Relaxed structures from a DFT study of SiMe2(NMe2)2 adsorbed on amorphous HfO2 with 6.7 OH per nm²

They can include metastable forms and reference structures, such as a clean host or a free molecule. Learned potentials proposed many of the starting structures, and made any amorphous part.

A slab (C6H32Hf28N2O63Si), relaxed in r2SCAN+rVV10 with the first 49 atoms held:
132
Lattice="11.0452 0 0 -0.3012 10.8186 0 0 0 34" pbc="T T F"
H 3.936 6.808 5
O 4.146 7.473 5.655
H 0.503 1.544 6.021
H 2.618 3.776 6.006
O 1.034 0.885 6.479
O 1.971 3.436 6.627
H 6.892 8.544 6.691
O 1.544 9.102 6.869
O 9.528 8.735 7.066
Hf 3.057 7.979 7.209
H 4.377 10.627 7.22
O 2.018 6.307 7.3
O 4.565 9.685 7.311
O 6.901 8.257 7.61
Hf -0.088 9.996 7.559
O 10.165 4.413 7.75
Hf 2.333 1.742 7.914
O 4.261 1.958 7.916
Hf 1.026 4.792 7.981
H 6.879 6.044 7.958
O 9.872 0.572 8.287
O 6.962 5.309 8.578
O 7.571 2.533 8.751
Hf 8.725 8.243 8.782
O 1.72 0.124 8.932
Hf 5.617 9.168 9.042
O 1.548 3.061 9.13
Hf 8.717 4.309 9.109
O 3.958 7.954 9.117
Hf 5.618 2.347 9.356
O 9.403 6.454 9.389
O 10.53 9.066 9.431
O 5.564 0.263 9.567
Hf 8.797 1.012 9.78
O 7.66 9.826 9.836
O 0.983 5.385 9.872
O 5.046 4.194 9.951
O 6.887 7.56 9.973
O 9.74 2.813 10.215
Hf 6.206 5.764 10.69
O 1.466 8.172 10.661
Hf 0.733 10.249 10.7
Hf -0.152 6.857 10.828
Hf 0.517 3.438 10.92
O 7.726 4.499 10.956
O 4.279 2.079 11.061
O 6.846 1.814 11.203
Hf 3.387 7.977 11.179
O 5.192 9.052 11.168
O 9.963 0.166 11.246
O 0.992 1.478 11.334
O 4.178 6.115 11.336
O 2.791 10.162 11.54
Hf 5.189 0.301 11.639
O 10.286 5.045 11.583
Hf 4.035 3.988 11.783
O 9.389 8.094 11.797
Hf 7.366 8.722 11.778
O 2.086 3.914 12.148
O 6.728 6.892 12.478
Hf 7.485 3.122 12.604
O 5.792 4.259 12.601
O 6.686 10.473 12.573
O 0.443 9.891 12.716
O 0.38 6.871 12.919
Hf 10.772 1.054 12.96
O -0.078 3.155 13.171
O 3.003 8.113 13.25
O 8.852 1.723 13.272
O 4.38 0.186 13.499
Hf 10.22 5.151 13.566
Hf 10.133 8.577 13.742
Hf 2.231 10.076 13.734
O 8.285 4.679 13.809
H 5.815 4.802 13.937
O 7.932 8.746 13.884
O 3.197 5.247 14.02
O 1.553 1.23 14.057
O 6.556 1.916 14.142
Hf 1.85 3.311 14.118
O 3.89 2.89 14.164
Hf 7.943 0.171 14.277
O 9.645 10.494 14.336
Hf 7.41 6.663 14.374
Hf 1.904 6.814 14.378
O 9.448 6.815 14.622
O 0.735 5.03 14.806
O 5.898 5.225 14.869
O 0.971 8.623 14.869
Hf 4.886 1.344 15.034
H 10.164 2.438 15.348
O 6.061 10.629 15.62
O 3.079 10.676 15.688
Hf 4.15 4.692 15.772
H 5.881 9.696 15.826
H 7.938 3.147 15.969
O 6.582 7.566 15.961
H 10.9 1.008 16.092
C 10.19 1.818 16.249
O 2.32 3.568 16.219
O 2.918 6.452 16.187
H 2.477 10.692 16.435
N 8.831 1.304 16.509
H 1.631 4.169 16.53
H 6.011 7.028 16.533
O 4.833 2.749 16.644
H 8.458 8.835 16.629
C 7.992 2.476 16.83
H 10.13 9.421 16.789
H 3.112 6.897 17.015
H 6.985 2.165 17.087
H 10.543 2.452 17.071
C 9.168 9.324 17.301
H 4.371 2.631 17.479
O 4.878 5.516 17.483
H 8.409 3.043 17.676
Si 8.886 0.155 17.911
H 5.595 5.059 17.931
H 6.552 8.964 17.896
H 5.194 10.07 18.132
H 9.311 8.651 18.151
C 6.15 9.73 18.557
N 7.381 0.009 18.718
H 0.097 0.763 18.769
C 10.119 0.855 19.14
H 5.965 1.496 19.229
H 9.959 1.908 19.383
H 5.932 9.267 19.529
C 6.879 1.022 19.619
H 7.615 1.81 19.781
H 10.049 0.287 20.07
H 6.629 0.589 20.597

A slab (C6H32Hf28N2O63Si), relaxed in r2SCAN+rVV10 with the first 49 atoms held:
132
Lattice="11.0452 0 0 -0.3012 10.8186 0 0 0 34" pbc="T T F"
H 3.936 6.808 5
O 4.146 7.473 5.655
H 0.503 1.544 6.021
H 2.618 3.776 6.006
O 1.034 0.885 6.479
O 1.971 3.436 6.627
H 6.892 8.544 6.691
O 1.544 9.102 6.869
O 9.528 8.735 7.066
Hf 3.057 7.979 7.209
H 4.377 10.627 7.22
O 2.018 6.307 7.3
O 4.565 9.685 7.311
O 6.901 8.257 7.61
Hf -0.088 9.996 7.559
O 10.165 4.413 7.75
Hf 2.333 1.742 7.914
O 4.261 1.958 7.916
Hf 1.026 4.792 7.981
H 6.879 6.044 7.958
O 9.872 0.572 8.287
O 6.962 5.309 8.578
O 7.571 2.533 8.751
Hf 8.725 8.243 8.782
O 1.72 0.124 8.932
Hf 5.617 9.168 9.042
O 1.548 3.061 9.13
Hf 8.717 4.309 9.109
O 3.958 7.954 9.117
Hf 5.618 2.347 9.356
O 9.403 6.454 9.389
O 10.53 9.066 9.431
O 5.564 0.263 9.567
Hf 8.797 1.012 9.78
O 7.66 9.826 9.836
O 0.983 5.385 9.872
O 5.046 4.194 9.951
O 6.887 7.56 9.973
O 9.74 2.813 10.215
Hf 6.206 5.764 10.69
O 1.466 8.172 10.661
Hf 0.733 10.249 10.7
Hf -0.152 6.857 10.828
Hf 0.517 3.438 10.92
O 7.726 4.499 10.956
O 4.279 2.079 11.061
O 6.846 1.814 11.203
Hf 3.387 7.977 11.179
O 5.192 9.052 11.168
O 9.962 0.167 11.262
O 0.987 1.483 11.344
O 4.178 6.116 11.337
O 2.791 10.178 11.544
Hf 5.155 0.299 11.633
O 10.295 5.041 11.596
Hf 7.389 8.705 11.74
Hf 4.034 3.988 11.79
O 9.411 8.095 11.791
O 2.082 3.919 12.155
O 6.746 6.892 12.466
O 6.697 10.466 12.482
Hf 7.492 3.134 12.596
O 5.795 4.27 12.598
O 0.451 9.909 12.731
O 0.391 6.874 12.927
Hf 10.791 1.066 12.993
O -0.068 3.161 13.225
O 3.01 8.111 13.247
O 8.865 1.732 13.257
O 4.44 0.115 13.525
Hf 10.228 5.159 13.582
O 8.29 4.697 13.807
Hf 10.158 8.602 13.753
O 7.947 8.777 13.829
Hf 2.251 10.082 13.76
H 5.815 4.873 13.908
O 3.211 5.223 14.043
Hf 7.91 0.142 14.138
O 1.565 1.232 14.078
O 6.565 1.882 14.075
O 3.897 2.851 14.142
Hf 1.867 3.33 14.143
Hf 7.409 6.716 14.369
Hf 1.929 6.804 14.388
O 9.628 10.527 14.401
O 9.452 6.849 14.624
O 0.743 5.047 14.834
O 5.897 5.313 14.832
O 0.992 8.627 14.87
Hf 4.908 1.366 15.042
O 3.099 10.725 15.707
O 6.212 10.699 15.677
Hf 4.214 4.699 15.818
O 6.542 7.727 15.881
H 6.088 9.754 15.902
H 7.966 2.533 16.119
O 2.38 3.575 16.225
O 2.933 6.45 16.213
H 2.762 0.035 16.414
H 8.334 4.816 16.355
O 5.03 2.832 16.534
H 5.966 7.205 16.464
H 1.704 4.171 16.57
H 9.619 2.616 16.748
H 8.658 1.168 17.032
C 8.608 2.258 16.962
H 3.156 6.96 16.994
H 8.162 6.386 17.17
C 8.548 5.366 17.273
H 5.543 2.759 17.399
H 9.642 5.444 17.375
O 5.028 5.581 17.443
H 5.87 5.224 17.77
H 6.777 0.45 18.197
N 7.908 4.717 18.414
Si 7.986 2.99 18.559
H 5.133 0.698 18.779
N 6.343 2.416 18.836
C 6.181 0.965 18.951
H 7.488 6.489 19.463
C 8.017 5.542 19.611
H 4.47 2.808 19.693
H 5.563 4.185 19.674
C 5.515 3.108 19.823
H 6.463 0.594 19.946
H 10.094 2.852 19.858
H 9.063 5.774 19.859
H 9.144 1.379 20.042
C 9.078 2.468 19.984
H 7.572 5.042 20.473
H 8.707 2.826 20.947
H 5.808 2.869 20.855

A slab (C6H32Hf28N2O63Si), relaxed in r2SCAN+rVV10 with the first 49 atoms held:
132
Lattice="11.0452 0 0 -0.3012 10.8186 0 0 0 34" pbc="T T F"
H 3.936 6.808 5
O 4.146 7.473 5.655
H 0.503 1.544 6.021
H 2.618 3.776 6.006
O 1.034 0.885 6.479
O 1.971 3.436 6.627
H 6.892 8.544 6.691
O 1.544 9.102 6.869
O 9.528 8.735 7.066
Hf 3.057 7.979 7.209
H 4.377 10.627 7.22
O 2.018 6.307 7.3
O 4.565 9.685 7.311
O 6.901 8.257 7.61
Hf -0.088 9.996 7.559
O 10.165 4.413 7.75
Hf 2.333 1.742 7.914
O 4.261 1.958 7.916
Hf 1.026 4.792 7.981
H 6.879 6.044 7.958
O 9.872 0.572 8.287
O 6.962 5.309 8.578
O 7.571 2.533 8.751
Hf 8.725 8.243 8.782
O 1.72 0.124 8.932
Hf 5.617 9.168 9.042
O 1.548 3.061 9.13
Hf 8.717 4.309 9.109
O 3.958 7.954 9.117
Hf 5.618 2.347 9.356
O 9.403 6.454 9.389
O 10.53 9.066 9.431
O 5.564 0.263 9.567
Hf 8.797 1.012 9.78
O 7.66 9.826 9.836
O 0.983 5.385 9.872
O 5.046 4.194 9.951
O 6.887 7.56 9.973
O 9.74 2.813 10.215
Hf 6.206 5.764 10.69
O 1.466 8.172 10.661
Hf 0.733 10.249 10.7
Hf -0.152 6.857 10.828
Hf 0.517 3.438 10.92
O 7.726 4.499 10.956
O 4.279 2.079 11.061
O 6.846 1.814 11.203
Hf 3.387 7.977 11.179
O 5.192 9.052 11.168
O 9.964 0.165 11.244
O 0.992 1.478 11.332
O 4.178 6.115 11.336
O 2.792 10.163 11.541
Hf 5.187 0.3 11.64
O 10.285 5.046 11.582
Hf 4.035 3.988 11.782
O 9.389 8.095 11.794
Hf 7.366 8.724 11.776
O 2.087 3.913 12.147
O 6.728 6.893 12.479
Hf 7.481 3.121 12.608
O 5.789 4.26 12.607
O 6.685 10.474 12.571
O 0.444 9.89 12.715
O 0.377 6.872 12.919
Hf 10.771 1.056 12.957
O -0.078 3.156 13.167
O 3.001 8.111 13.249
O 8.85 1.724 13.269
O 4.384 0.175 13.504
Hf 10.214 5.151 13.565
Hf 10.131 8.577 13.738
Hf 2.229 10.076 13.737
O 8.28 4.678 13.813
H 5.812 4.811 13.947
O 7.933 8.749 13.878
O 3.193 5.242 14.023
O 1.552 1.229 14.053
O 6.555 1.909 14.144
Hf 1.847 3.312 14.118
O 3.889 2.885 14.173
Hf 7.942 0.17 14.276
O 9.646 10.496 14.327
Hf 7.402 6.673 14.376
Hf 1.902 6.812 14.378
O 9.441 6.816 14.62
O 0.73 5.03 14.804
O 5.892 5.238 14.878
O 0.969 8.623 14.869
Hf 4.882 1.338 15.037
H 10.116 2.503 15.343
O 6.063 10.617 15.631
O 3.064 10.69 15.692
Hf 4.144 4.687 15.78
H 5.91 9.672 15.818
O 6.569 7.612 15.944
H 10.919 1.076 16.027
H 7.897 3.115 16.024
C 10.185 1.856 16.222
O 2.312 3.567 16.218
O 2.909 6.447 16.19
H 2.443 10.752 16.423
N 8.852 1.284 16.497
H 1.623 4.168 16.529
H 6.006 7.092 16.538
O 4.84 2.75 16.64
H 8.456 8.829 16.617
H 10.169 9.324 16.603
C 7.978 2.419 16.863
H 3.102 6.893 17.017
H 6.981 2.071 17.111
H 10.535 2.47 17.062
C 9.261 9.281 17.206
H 4.456 2.643 17.514
O 4.857 5.501 17.499
H 8.381 2.969 17.726
Si 9.037 0.11 17.869
H 5.593 5.069 17.941
H 9.451 8.605 18.045
H 0.447 10.297 18.143
H 6.316 10.542 18.083
H 1.178 1.188 18.361
C 0.618 0.342 18.795
C 7.113 10.817 18.776
N 10.257 0.651 18.967
H 7.124 0.925 19.273
H 10.53 2.69 19.506
H 7.188 10.037 19.538
H 1.079 0.104 19.762
C 10.06 1.764 19.874
H 8.998 1.962 20.022
H 10.499 1.544 20.855

A slab (C6H32Hf28N2O63Si), relaxed in r2SCAN+rVV10 with the first 49 atoms held:
132
Lattice="11.0452 0 0 -0.3012 10.8186 0 0 0 34" pbc="T T F"
H 3.936 6.808 5
O 4.146 7.473 5.655
H 0.503 1.544 6.021
H 2.618 3.776 6.006
O 1.034 0.885 6.479
O 1.971 3.436 6.627
H 6.892 8.544 6.691
O 1.544 9.102 6.869
O 9.528 8.735 7.066
Hf 3.057 7.979 7.209
H 4.377 10.627 7.22
O 2.018 6.307 7.3
O 4.565 9.685 7.311
O 6.901 8.257 7.61
Hf -0.088 9.996 7.559
O 10.165 4.413 7.75
Hf 2.333 1.742 7.914
O 4.261 1.958 7.916
Hf 1.026 4.792 7.981
H 6.879 6.044 7.958
O 9.872 0.572 8.287
O 6.962 5.309 8.578
O 7.571 2.533 8.751
Hf 8.725 8.243 8.782
O 1.72 0.124 8.932
Hf 5.617 9.168 9.042
O 1.548 3.061 9.13
Hf 8.717 4.309 9.109
O 3.958 7.954 9.117
Hf 5.618 2.347 9.356
O 9.403 6.454 9.389
O 10.53 9.066 9.431
O 5.564 0.263 9.567
Hf 8.797 1.012 9.78
O 7.66 9.826 9.836
O 0.983 5.385 9.872
O 5.046 4.194 9.951
O 6.887 7.56 9.973
O 9.74 2.813 10.215
Hf 6.206 5.764 10.69
O 1.466 8.172 10.661
Hf 0.733 10.249 10.7
Hf -0.152 6.857 10.828
Hf 0.517 3.438 10.92
O 7.726 4.499 10.956
O 4.279 2.079 11.061
O 6.846 1.814 11.203
Hf 3.387 7.977 11.179
O 5.192 9.052 11.168
O 9.957 0.16 11.25
O 0.987 1.473 11.333
O 4.178 6.114 11.335
O 2.791 10.161 11.545
Hf 5.197 0.303 11.642
O 10.283 5.045 11.576
Hf 4.032 3.993 11.771
O 9.388 8.094 11.793
Hf 7.369 8.73 11.775
O 2.089 3.9 12.149
O 6.723 6.898 12.475
Hf 7.475 3.109 12.618
O 5.779 4.242 12.61
O 6.686 10.472 12.588
O 0.44 9.891 12.719
O 0.374 6.87 12.915
Hf 10.768 1.053 12.963
O -0.083 3.155 13.161
O 3.002 8.109 13.249
O 8.846 1.705 13.272
O 4.383 0.193 13.499
Hf 10.209 5.15 13.555
Hf 10.131 8.578 13.739
Hf 2.237 10.075 13.729
O 8.271 4.679 13.8
O 7.944 8.755 13.877
H 5.805 4.796 13.955
O 3.19 5.23 14.021
O 1.544 1.229 14.063
Hf 1.842 3.313 14.125
O 6.558 1.899 14.156
O 3.88 2.88 14.236
Hf 7.95 0.155 14.301
Hf 7.391 6.67 14.365
Hf 1.902 6.805 14.373
O 9.663 10.501 14.379
O 9.433 6.812 14.612
O 0.721 5.036 14.796
O 5.885 5.231 14.878
O 0.962 8.61 14.866
Hf 4.883 1.321 15.061
H 9.374 3.152 15.383
H 10.719 2.001 15.605
O 6.073 10.628 15.661
O 3.074 10.662 15.683
Hf 4.133 4.671 15.787
O 6.514 7.606 15.907
H 5.952 9.686 15.884
C 9.861 2.472 16.083
O 2.28 3.587 16.223
O 2.896 6.439 16.192
H 7.308 2.824 16.34
H 0.281 10.531 16.289
H 2.44 10.731 16.403
N 8.888 1.447 16.498
H 1.6 4.204 16.523
H 5.92 7.07 16.456
O 4.838 2.765 16.631
H 10.229 3.062 16.938
H 10.227 8.512 16.909
H 3.103 6.906 17.005
C 7.757 2.179 17.096
H 8.74 7.593 17.162
C 0.432 0.139 17.281
H 0.948 1.101 17.336
H 7.004 1.477 17.448
O 4.88 5.515 17.484
H 4.904 2.735 17.587
C 9.367 8.388 17.57
Si 9.671 0.329 17.679
N 8.592 9.617 17.664
H 8.077 2.809 17.937
H 5.67 5.166 17.902
H 6.782 8.63 18.018
H 0.578 10.284 18.019
C 7.387 9.426 18.457
H 6.78 10.333 18.47
H 9.741 8.058 18.553
C 9.534 1.119 19.373
H 9.952 2.13 19.391
H 7.617 9.156 19.5
H 8.513 1.175 19.753
H 10.112 0.517 20.08
